Relaxed crystal structures

Zn2TaN3 (Cmc21), relaxed in r2SCANh:
{"group": "Cmc2_1", "cell": {"a": 9.802, "b": 5.734, "c": 5.363}, "sites": [["Zn", "8b", 0.1721, 0.1615, 0], ["Ta", "4a", 0, 0.3296, 0.4906], ["N", "4a", 0, 0.3472, 0.8592], ["N", "8b", 0.1593, 0.1703, 0.3787]]}
